Relaxed structures: In(101) on Ga2O3(0001) (corundum structure)

The metal film is strained to fit the substrate, and the learned potential PET-MAD placed it. DFT then relaxed the substrate's upper half and the film's two nearest planes, with the rest of the film rigid.

The strained film alone (36 In atoms), relaxed in r2SCAN+rVV10:
36
Lattice="9.949 0 0 -4.9745 8.6161 0 0 0 28.9282" pbc="T T F"
In -0.024 1.413 15.332
In 3.26 1.419 15.313
In 6.623 1.382 15.311
In 4.945 4.212 15.346
In -1.657 4.316 15.347
In 3.285 7.115 15.337
In -0.049 7.197 15.346
In 1.612 4.311 15.361
In -3.404 7.123 15.368
In 1.657 0.435 18.026
In 4.974 0.431 18.04
In 6.61 3.302 18.045
In 8.294 0.406 18.073
In -0.029 3.288 18.063
In 3.287 3.285 18.055
In -1.701 6.177 18.051
In 1.617 6.172 18.055
In 4.933 6.154 18.071
In 1.622 2.196 20.679
In 4.938 2.196 20.679
In 8.255 2.196 20.679
In -0.036 5.068 20.679
In 3.28 5.068 20.679
In 6.597 5.068 20.679
In -1.694 7.94 20.679
In 1.622 7.94 20.679
In 4.938 7.94 20.679
In -0.036 1.053 23.378
In 3.28 1.053 23.378
In 6.597 1.053 23.378
In -1.694 3.925 23.378
In 1.622 3.925 23.378
In 4.938 3.925 23.378
In -3.352 6.797 23.378
In -0.036 6.797 23.378
In 3.28 6.797 23.378

The substrate's slab alone (32 Ga and 48 O atoms), relaxed in r2SCAN+rVV10:
80
Lattice="9.949 0 0 -4.9745 8.6161 0 0 0 28.9282" pbc="T T F"
Ga -0.002 2.869 5.5
Ga 4.972 2.869 5.5
Ga -2.49 7.177 5.5
Ga 2.485 7.177 5.5
O 1.656 0.123 5.609
O 6.63 0.123 5.609
O 4.035 1.371 5.609
O 9.01 1.371 5.609
O 1.764 2.808 5.609
O 6.739 2.808 5.609
O -0.831 4.431 5.609
O 4.143 4.431 5.609
O 1.548 5.679 5.609
O 6.523 5.679 5.609
O -0.723 7.115 5.609
O 4.252 7.115 5.609
Ga 2.485 4.306 6.5
Ga 7.46 4.306 6.5
Ga -0.002 8.614 6.5
Ga 4.973 8.614 6.5
Ga 2.486 1.434 6.855
Ga 7.46 1.434 6.855
Ga -0.002 5.742 6.855
Ga 4.973 5.742 6.855
O 3.435 0.001 7.846
O 8.409 0.001 7.846
O 0.77 1.33 7.846
O 5.744 1.33 7.846
O 3.254 2.973 7.846
O 8.229 2.973 7.846
O 0.948 4.309 7.846
O 5.922 4.309 7.846
O -1.717 5.638 7.846
O 3.257 5.638 7.846
O 0.767 7.281 7.846
O 5.741 7.281 7.846
Ga 0 2.872 8.686
Ga 4.974 2.872 8.686
Ga -2.487 7.18 8.686
Ga 2.487 7.18 8.686
Ga 0 0 9.24
Ga 4.975 0 9.24
Ga -2.487 4.308 9.24
Ga 2.487 4.308 9.24
O -0.769 1.537 10.102
O 4.205 1.537 10.102
O 1.54 2.873 10.102
O 6.514 2.873 10.102
O -0.771 4.205 10.102
O 4.203 4.205 10.102
O -3.256 5.845 10.102
O 1.718 5.845 10.102
O -0.947 7.181 10.102
O 4.027 7.181 10.102
O -3.259 8.513 10.102
O 1.716 8.513 10.102
Ga 2.487 1.436 11.093
Ga 7.462 1.436 11.093
Ga 0 5.744 11.093
Ga 4.974 5.744 11.093
Ga 0 2.872 11.454
Ga 4.974 2.872 11.454
Ga -2.488 7.179 11.454
Ga 2.487 7.179 11.454
O 3.207 0.063 12.339
O 8.181 0.063 12.339
O 0.938 1.498 12.338
O 5.912 1.498 12.338
O 3.316 2.745 12.338
O 8.29 2.745 12.338
O 0.72 4.371 12.339
O 5.694 4.371 12.339
O -1.549 5.806 12.338
O 3.425 5.806 12.338
O 0.828 7.054 12.338
O 5.803 7.054 12.338
Ga 0 -0.001 12.436
Ga 4.974 -0.001 12.436
Ga -2.488 4.307 12.436
Ga 2.487 4.307 12.436

The strained film alone (36 In atoms), relaxed in r2SCAN+rVV10:
36
Lattice="9.949 0 0 -4.9745 8.6161 0 0 0 28.9282" pbc="T T F"
In 0.137 1.526 14.718
In 3.453 1.526 14.718
In 6.77 1.526 14.718
In -1.521 4.398 14.718
In 1.795 4.398 14.718
In 5.112 4.398 14.718
In -3.179 7.27 14.718
In 0.137 7.27 14.718
In 3.453 7.27 14.718
In 1.796 0.435 17.433
In 5.112 0.435 17.433
In 8.428 0.435 17.433
In 0.137 3.307 17.433
In 3.454 3.307 17.433
In 6.77 3.307 17.433
In -1.521 6.179 17.433
In 1.796 6.179 17.433
In 5.112 6.179 17.433
In 1.794 2.146 20.053
In 5.111 2.146 20.053
In 8.427 2.146 20.053
In 0.136 5.018 20.053
In 3.453 5.018 20.053
In 6.769 5.018 20.053
In -1.522 7.89 20.053
In 1.794 7.89 20.053
In 5.111 7.89 20.053
In 0.136 1.003 22.753
In 3.453 1.003 22.753
In 6.769 1.003 22.753
In -1.522 3.875 22.753
In 1.794 3.875 22.753
In 5.111 3.875 22.753
In -3.18 6.747 22.753
In 0.136 6.747 22.753
In 3.453 6.747 22.753
